Relaxed structures: Fm-3m Ir2P(111) on R-3m NaHF2(01-12)

5 cells of Ir2P(111) on 4 of NaHF2(01-12), with [1-21] along [2-1-10]; the film is strained by +1.6% and −0.8% in the plane and −0.4% along its normal. The learned potential PET-MAD placed the film on the substrate, for up to three pairs of terminations. DFT then relaxed up to 6 Å on each side of the interface, with the rest of the substrate held and the rest of the film rigid, and the same atoms of each slab alone.

The interface (56 F, 28 H, 40 Ir, 28 Na and 20 P atoms), relaxed in r2SCAN+rVV10:
172
Lattice="-6.7182 0 0 -3.3591 -9.9352 0 0 0 44.8" pbc="T T F"
F -8.399 -8.352 7.203
F -5.04 -8.352 7.203
F -5.04 -3.385 7.203
F -1.681 -3.385 7.203
H -8.399 -9.377 7.561
H -5.04 -9.377 7.561
Na -6.72 -6.979 7.641
Na -3.361 -6.979 7.641
H -5.04 -4.41 7.561
H -1.681 -4.41 7.561
Na -6.72 -2.011 7.641
Na -3.361 -2.011 7.641
F -8.398 -5.52 7.975
F -5.039 -5.52 7.975
F -5.039 -0.552 7.975
F -1.68 -0.552 7.975
F -6.719 -7.155 9.886
F -3.36 -7.155 9.886
F -6.719 -2.187 9.886
F -3.36 -2.187 9.886
H -6.719 -8.194 10.326
H -3.36 -8.194 10.326
Na -8.4 -5.705 10.281
Na -5.041 -5.705 10.281
H -6.719 -3.226 10.326
H -3.36 -3.226 10.326
Na -5.041 -0.738 10.281
Na -1.682 -0.738 10.281
F -6.72 -9.241 10.756
F -3.361 -9.241 10.756
F -6.72 -4.273 10.756
F -3.361 -4.273 10.756
F -8.398 -5.981 12.565
F -5.039 -5.981 12.565
F -5.039 -1.013 12.565
F -1.68 -1.013 12.565
Na -6.718 -9.511 13.009
Na -3.359 -9.511 13.009
H -8.398 -7.027 13.009
H -5.039 -7.027 13.009
Na -6.718 -4.543 13.009
Na -3.359 -4.543 13.009
H -5.039 -2.059 13.009
H -1.68 -2.059 13.009
F -8.398 -8.072 13.452
F -5.039 -8.072 13.452
F -5.039 -3.105 13.452
F -1.68 -3.105 13.452
F -6.718 -9.813 15.243
F -3.359 -9.813 15.243
F -6.718 -4.845 15.243
F -3.359 -4.845 15.243
Na -8.398 -8.375 15.687
Na -5.039 -8.375 15.687
H -6.718 -5.891 15.687
H -3.359 -5.891 15.687
Na -5.039 -3.407 15.687
Na -1.68 -3.407 15.687
H -6.718 -0.923 15.687
H -3.359 -0.923 15.687
F -6.718 -6.937 16.13
F -3.359 -6.937 16.13
F -6.718 -1.969 16.13
F -3.359 -1.969 16.13
F -8.398 -8.677 17.921
F -5.039 -8.677 17.921
F -5.039 -3.709 17.921
F -1.68 -3.709 17.921
H -8.398 -9.723 18.365
H -5.039 -9.723 18.365
Na -6.718 -7.239 18.365
Na -3.359 -7.239 18.365
H -5.039 -4.755 18.365
H -1.68 -4.755 18.365
Na -6.718 -2.271 18.365
Na -3.359 -2.271 18.365
F -8.398 -5.801 18.808
F -5.039 -5.801 18.808
F -5.039 -0.834 18.808
F -1.68 -0.834 18.808
F -6.695 -7.509 20.63
F -3.325 -7.51 20.628
F -6.726 -2.542 20.616
F -3.362 -2.545 20.619
H -6.715 -8.556 21.071
H -3.355 -8.55 21.085
Na -8.367 -6.053 21.084
Na -5.005 -6.062 21.08
H -6.719 -3.573 21.091
H -3.336 -3.574 21.103
Na -5.044 -1.1 21.053
Na -1.684 -1.093 21.073
F -6.736 -9.599 21.505
F -3.353 -9.596 21.509
F -6.679 -4.611 21.539
F -3.323 -4.608 21.552
F -8.33 -6.326 23.347
F -4.98 -6.285 23.317
F -5.056 -1.41 23.306
F -1.69 -1.388 23.323
H -8.373 -7.373 23.716
H -5.011 -7.429 23.679
Na -6.717 -9.891 23.769
Na -3.382 -9.87 23.777
Na -6.627 -4.887 23.8
Na -3.312 -4.904 23.828
H -5.005 -2.394 23.79
H -1.65 -2.443 23.767
F -5.069 -8.454 23.983
F -8.401 -8.476 24.071
F -1.61 -3.503 24.129
F -4.958 -3.435 24.322
Ir -4.825 -2.401 26.624
Ir -8.156 -8.462 26.679
Ir -4.749 -6.443 26.711
Ir -8.164 -4.54 26.689
Ir -1.379 -0.507 26.73
P -3.65 -8.449 27.408
P -7.013 -6.481 27.376
P -3.677 -4.454 27.377
P -7.032 -2.506 27.383
P -3.658 -0.493 27.375
Ir -5.902 -8.452 28.193
Ir -2.518 -6.469 28.242
Ir -5.893 -4.46 28.175
Ir -2.563 -2.495 28.167
Ir -5.864 -0.509 28.25
Ir -7.011 -2.503 29.749
Ir -3.64 -8.457 29.763
Ir -6.965 -6.458 29.76
Ir -3.639 -4.469 29.757
Ir -3.601 -0.51 29.772
P -5.853 -8.45 30.586
P -2.495 -6.463 30.588
P -5.862 -4.471 30.577
P -2.506 -2.495 30.579
P -5.855 -0.501 30.59
Ir -8.093 -8.45 31.353
Ir -4.726 -6.46 31.364
Ir -8.099 -4.485 31.36
Ir -4.747 -2.486 31.355
Ir -1.363 -0.51 31.369
Ir -5.827 -8.454 32.965
Ir -2.467 -6.467 32.965
Ir -5.827 -4.48 32.965
Ir -2.467 -2.493 32.965
Ir -5.827 -0.506 32.965
P -8.061 -8.453 33.748
P -4.702 -6.466 33.748
P -8.061 -4.479 33.748
P -4.702 -2.492 33.748
P -1.343 -0.505 33.748
Ir -3.571 -8.456 34.562
Ir -6.931 -6.469 34.562
Ir -3.571 -4.482 34.562
Ir -6.931 -2.495 34.562
Ir -3.571 -0.508 34.562
Ir -8.015 -8.457 36.096
Ir -4.656 -6.47 36.096
Ir -8.015 -4.483 36.096
Ir -4.656 -2.496 36.096
Ir -1.297 -0.509 36.096
P -3.522 -8.457 36.993
P -6.881 -6.47 36.993
P -3.522 -4.482 36.993
P -6.881 -2.495 36.993
P -3.522 -0.508 36.993
Ir -5.763 -8.457 37.638
Ir -2.404 -6.47 37.638
Ir -5.763 -4.483 37.638
Ir -2.404 -2.496 37.638
Ir -5.763 -0.509 37.638

The strained slab of Fm-3m Ir2P(111) alone (40 Ir and 20 P atoms), relaxed in r2SCAN+rVV10:
60
Lattice="-6.7182 0 0 -3.3591 -9.9352 0 0 0 24" pbc="T T F"
Ir -8.118 -8.431 6.526
Ir -4.759 -6.444 6.526
Ir -8.118 -4.457 6.526
Ir -4.759 -2.47 6.526
Ir -1.4 -0.483 6.526
P -3.638 -8.433 7.216
P -6.997 -6.446 7.216
P -3.638 -4.459 7.216
P -6.997 -2.472 7.216
P -3.638 -0.485 7.216
Ir -5.869 -8.433 8.036
Ir -2.51 -6.446 8.036
Ir -5.869 -4.459 8.036
Ir -2.51 -2.472 8.036
Ir -5.869 -0.485 8.036
Ir -3.605 -8.437 9.589
Ir -6.964 -6.45 9.589
Ir -3.605 -4.463 9.589
Ir -6.964 -2.476 9.589
Ir -3.605 -0.489 9.589
P -5.835 -8.434 10.414
P -2.476 -6.447 10.414
P -5.835 -4.46 10.414
P -2.476 -2.473 10.414
P -5.835 -0.486 10.414
Ir -8.071 -8.436 11.192
Ir -4.712 -6.449 11.192
Ir -8.071 -4.462 11.192
Ir -4.712 -2.475 11.192
Ir -1.352 -0.488 11.192
Ir -5.805 -8.44 12.796
Ir -2.446 -6.453 12.796
Ir -5.805 -4.465 12.796
Ir -2.446 -2.478 12.796
Ir -5.805 -0.491 12.796
P -8.039 -8.438 13.579
P -4.68 -6.451 13.579
P -8.039 -4.464 13.579
P -4.68 -2.477 13.579
P -1.321 -0.49 13.579
Ir -3.55 -8.441 14.393
Ir -6.909 -6.455 14.393
Ir -3.55 -4.468 14.393
Ir -6.909 -2.48 14.393
Ir -3.55 -0.493 14.393
Ir -7.993 -8.442 15.927
Ir -4.634 -6.455 15.927
Ir -7.993 -4.468 15.927
Ir -4.634 -2.481 15.927
Ir -1.275 -0.494 15.927
P -3.5 -8.442 16.824
P -6.859 -6.455 16.824
P -3.5 -4.468 16.824
P -6.859 -2.481 16.824
P -3.5 -0.494 16.824
Ir -5.742 -8.442 17.47
Ir -2.383 -6.455 17.47
Ir -5.742 -4.468 17.47
Ir -2.383 -2.481 17.47
Ir -5.742 -0.494 17.47
